Relaxed crystal structures

Ca26ZnF54 (Fm-3m), relaxed in r2SCAN:
{"group": "Fm-3m", "cell": {"a": 16.256}, "sites": [["Ca", "24e", 0.3328, 0, 0], ["Ca", "32f", 0.3332, 0.3332, 0.3332], ["Ca", "48h", 0, 0.1654, 0.1654], ["Zn", "4a", 0, 0, 0], ["F", "8c", 0.25, 0.25, 0.25], ["F", "32f", 0.0797, 0.0797, 0.0797], ["F", "32f", 0.4165, 0.4165, 0.4165], ["F", "48g", 0.0832, 0.25, 0.25], ["F", "96k", 0.0834, 0.0834, 0.2491]]}

Ca26CrF54 (Immm), relaxed in r2SCAN:
{"group": "Immm", "cell": {"a": 11.432, "b": 11.598, "c": 16.298}, "sites": [["Ca", "4e", 0.3284, 0, 0], ["Ca", "4g", 0, 0.3355, 0], ["Ca", "4i", 0, 0, 0.3328], ["Ca", "8l", 0, 0.335, 0.3338], ["Ca", "8m", 0.3324, 0, 0.3327], ["Ca", "8n", 0.3336, 0.3329, 0], ["Ca", "16o", 0.1637, 0.1685, 0.1664], ["Cr", "2a", 0, 0, 0], ["F", "4j", 0.5, 0, 0.0822], ["F", "4j", 0.5, 0, 0.2491], ["F", "4j", 0.5, 0, 0.4158], ["F", "8l", 0, 0.1664, 0.2523], ["F", "8l", 0, 0.1708, 0.4167], ["F", "8l", 0, 0.1796, 0.086], ["F", "8m", 0.1442, 0, 0.079], ["F", "8m", 0.1631, 0, 0.4165], ["F", "8m", 0.1672, 0, 0.247], ["F", "16o", 0.1664, 0.3331, 0.2502], ["F", "16o", 0.1702, 0.3362, 0.0837], ["F", "16o", 0.1709, 0.338, 0.4168]]}

Ca26MnF54 (Fm-3m), relaxed in r2SCAN:
{"group": "Fm-3m", "cell": {"a": 16.275}, "sites": [["Ca", "24e", 0.333, 0, 0], ["Ca", "32f", 0.3332, 0.3332, 0.3332], ["Ca", "48h", 0, 0.1659, 0.1659], ["Mn", "4a", 0, 0, 0], ["F", "8c", 0.25, 0.25, 0.25], ["F", "32f", 0.0811, 0.0811, 0.0811], ["F", "32f", 0.4166, 0.4166, 0.4166], ["F", "48g", 0.0833, 0.25, 0.25], ["F", "96k", 0.0834, 0.0834, 0.2494]]}

Ca26MgF54 (Fm-3m), relaxed in r2SCAN:
{"group": "Fm-3m", "cell": {"a": 16.252}, "sites": [["Ca", "24e", 0.3328, 0, 0], ["Ca", "32f", 0.3331, 0.3331, 0.3331], ["Ca", "48h", 0, 0.1653, 0.1653], ["Mg", "4a", 0, 0, 0], ["F", "8c", 0.25, 0.25, 0.25], ["F", "32f", 0.0792, 0.0792, 0.0792], ["F", "32f", 0.4165, 0.4165, 0.4165], ["F", "48g", 0.0832, 0.25, 0.25], ["F", "96k", 0.0834, 0.0834, 0.249]]}

Ca26CuF54 (Immm), relaxed in r2SCAN:
{"group": "Immm", "cell": {"a": 11.401, "b": 11.62, "c": 16.283}, "sites": [["Ca", "4e", 0.3273, 0, 0], ["Ca", "4g", 0, 0.3364, 0], ["Ca", "4i", 0, 0, 0.3323], ["Ca", "8l", 0, 0.3354, 0.3339], ["Ca", "8m", 0.332, 0, 0.3323], ["Ca", "8n", 0.3338, 0.3328, 0], ["Ca", "16o", 0.1627, 0.1691, 0.166], ["Cu", "2a", 0, 0, 0], ["F", "4j", 0.5, 0, 0.0819], ["F", "4j", 0.5, 0, 0.2488], ["F", "4j", 0.5, 0, 0.4154], ["F", "8l", 0, 0.1665, 0.2527], ["F", "8l", 0, 0.1719, 0.4167], ["F", "8l", 0, 0.1827, 0.086], ["F", "8m", 0.1369, 0, 0.0772], ["F", "8m", 0.162, 0, 0.4164], ["F", "8m", 0.1673, 0, 0.2457], ["F", "16o", 0.1664, 0.333, 0.2502], ["F", "16o", 0.1712, 0.3371, 0.0838], ["F", "16o", 0.1721, 0.3392, 0.4169]]}

SrCa26F54 (Fm-3m), relaxed in r2SCAN:
{"group": "Fm-3m", "cell": {"a": 16.346}, "sites": [["Sr", "4a", 0, 0, 0], ["Ca", "24e", 0.3337, 0, 0], ["Ca", "32f", 0.3335, 0.3335, 0.3335], ["Ca", "48h", 0, 0.1677, 0.1677], ["F", "8c", 0.25, 0.25, 0.25], ["F", "32f", 0.0863, 0.0863, 0.0863], ["F", "32f", 0.4168, 0.4168, 0.4168], ["F", "48g", 0.0834, 0.25, 0.25], ["F", "96k", 0.0833, 0.0833, 0.2508]]}

Ca23CuF48 (Cmmm), relaxed in HSE06:
{"group": "Cmmm", "cell": {"a": 15.61, "b": 10.918, "c": 11.451}, "sites": [["Cu", "2a", 0, 0, 0], ["Ca", "2b", 0.5, 0, 0], ["Ca", "4g", 0.2516, 0, 0], ["Ca", "4k", 0, 0, 0.3283], ["Ca", "4l", 0, 0.5, 0.3335], ["Ca", "8o", 0.2501, 0, 0.333], ["Ca", "16r", 0.1261, 0.2489, 0.1631], ["Ca", "8q", 0.1239, 0.25, 0.5], ["F", "8p", 0.1371, 0.1293, 0], ["F", "8p", 0.1233, 0.3773, 0], ["F", "16r", 0.1204, 0.1246, 0.3279], ["F", "16r", 0.1252, 0.3754, 0.3356], ["F", "8n", 0, 0.1157, 0.1365], ["F", "8n", 0, 0.3709, 0.1686], ["F", "16r", 0.2526, 0.1256, 0.1701], ["F", "4j", 0, 0.1238, 0.5], ["F", "4j", 0, 0.374, 0.5], ["F", "8q", 0.2464, 0.1257, 0.5]]}
